Relaxed structures: In0.1875Al0.3125Ga0.5Sb/GaAs0.0625Sb0.9375 on GaAs0.0625Sb0.9375(001)

Each layer is strained to the substrate's lattice, and an alloy is one quasirandom cell.

Bulk In0.1875Al0.3125Ga0.5Sb, strained in its (001) plane (5 Al, 8 Ga, 3 In and 16 Sb atoms), relaxed in r2SCAN+rVV10:
32
Lattice="8.5984 0 0 0 8.5984 0 0 0 12.6437" pbc="T T T"
In 0.005 0.025 0.813
Al 4.293 0.029 0.827
Al 0.003 4.27 0.809
Ga 4.294 4.28 0.821
Sb 2.166 4.276 2.366
Sb 6.429 4.297 2.366
Sb 2.229 0.019 2.476
Sb 6.372 0.002 2.47
Ga 2.179 2.183 3.958
Ga 6.416 2.182 3.962
Al 2.179 6.413 3.957
Ga 6.416 6.416 3.964
Sb 0.009 2.231 5.433
Sb 4.286 2.163 5.534
Sb 8.59 6.359 5.46
Sb 4.306 6.439 5.562
In 0.02 0.01 7.091
Ga 4.291 0.017 7.086
Ga 0.009 4.28 7.076
Ga 4.29 4.287 7.083
Sb 6.44 4.217 8.586
Sb 2.16 4.299 8.643
Sb 6.361 0.088 8.692
Sb 2.248 8.594 8.757
Al 2.182 2.183 10.258
Ga 6.409 2.188 10.259
Al 2.19 6.412 10.266
In 6.412 6.417 10.274
Sb 8.584 2.23 11.757
Sb 4.306 2.175 11.872
Sb 0.086 6.363 11.854
Sb 4.217 6.437 11.97

A superlattice of the two layers (8 Al, 2 As, 36 Ga, 4 In and 46 Sb atoms), relaxed in r2SCAN:
96
Lattice="8.5984 0 0 0 8.5984 0 0 0 37.2105" pbc="T T T"
Al 0.023 4.298 0.79
Ga 4.283 4.3 0.759
In 8.592 8.596 0.847
Al 4.305 -0.001 0.851
Sb 6.423 4.3 2.329
Sb 2.18 4.304 2.35
Sb 2.232 8.594 2.483
Sb 6.369 8.596 2.502
Ga 2.185 2.19 3.932
Ga 6.414 2.197 3.958
Al 2.184 6.409 3.978
Ga 6.413 6.4 3.966
Sb 0.017 2.236 5.423
Sb 4.282 2.169 5.53
Sb 8.587 6.353 5.468
Sb 4.31 6.434 5.576
In 0.024 0.015 7.094
Ga 4.293 0.021 7.09
Ga 0.013 4.275 7.081
Ga 4.289 4.283 7.095
Sb 6.443 4.215 8.593
Sb 6.363 0.091 8.701
Sb 2.161 4.297 8.654
Sb 2.253 8.594 8.772
Al 2.185 2.188 10.273
Ga 6.408 2.191 10.271
Al 2.195 6.405 10.283
In 6.412 6.415 10.285
Sb 8.583 2.237 11.765
Sb 4.309 2.188 11.891
Sb 0.087 6.358 11.867
Sb 4.22 6.422 11.993
In 0.01 0.029 13.456
Al 4.291 0.032 13.468
Ga 4.302 4.276 13.522
Al 8.591 4.268 13.472
Sb 2.142 4.266 15.041
Sb 2.232 0.034 15.116
Sb 6.37 0.003 15.099
Sb 6.449 4.294 15.082
Ga 6.431 2.136 16.646
Ga 2.163 2.172 16.64
Al 2.158 6.431 16.587
Ga 6.428 6.46 16.641
Sb 0.01 6.469 18.15
Sb 0.011 2.13 18.161
Sb 4.284 2.148 18.195
Sb 4.277 6.45 18.182
Ga 4.299 4.302 19.699
Ga 8.594 4.302 19.654
Ga 0.093 8.596 19.742
Ga 4.198 8.596 19.749
Sb 2.137 4.301 21.195
Sb 6.457 4.3 21.207
As 2.144 8.596 21.194
Sb 6.446 8.597 21.192
Ga 2.141 2.055 22.639
Ga 2.141 6.543 22.642
Ga 6.449 2.141 22.723
Ga 6.449 6.457 22.726
Sb 0.014 2.131 24.223
Sb 4.278 2.132 24.217
Sb 0.014 6.468 24.225
Sb 4.278 6.466 24.219
Ga 0.012 4.299 25.748
Ga 4.284 4.299 25.747
Ga -0.001 0 25.773
Ga 4.297 0 25.771
Sb 2.146 0 27.298
Sb 6.449 0 27.296
Sb 2.148 4.299 27.297
Sb 6.448 4.299 27.303
Ga 2.146 2.148 28.825
Ga 2.146 6.45 28.825
Ga 6.452 6.469 28.85
Ga 6.452 2.129 28.85
Sb 0.018 2.131 30.383
Sb 4.281 2.124 30.368
Sb 0.018 6.467 30.383
Sb 4.281 6.474 30.367
Ga 4.296 4.299 31.844
Ga 0.004 4.299 31.881
Ga 0.1 0 31.969
Ga 4.204 0 31.961
As 2.156 0 33.413
Sb 6.447 0 33.412
Sb 2.171 4.299 33.385
Sb 6.428 4.299 33.383
Ga 2.173 2.064 34.846
Ga 2.173 6.533 34.845
Ga 6.43 2.159 34.923
Ga 6.431 6.44 34.922
Sb 0.02 2.204 36.382
Sb 0.021 6.391 36.38
Sb 4.286 2.125 36.461
Sb 4.285 6.473 36.46
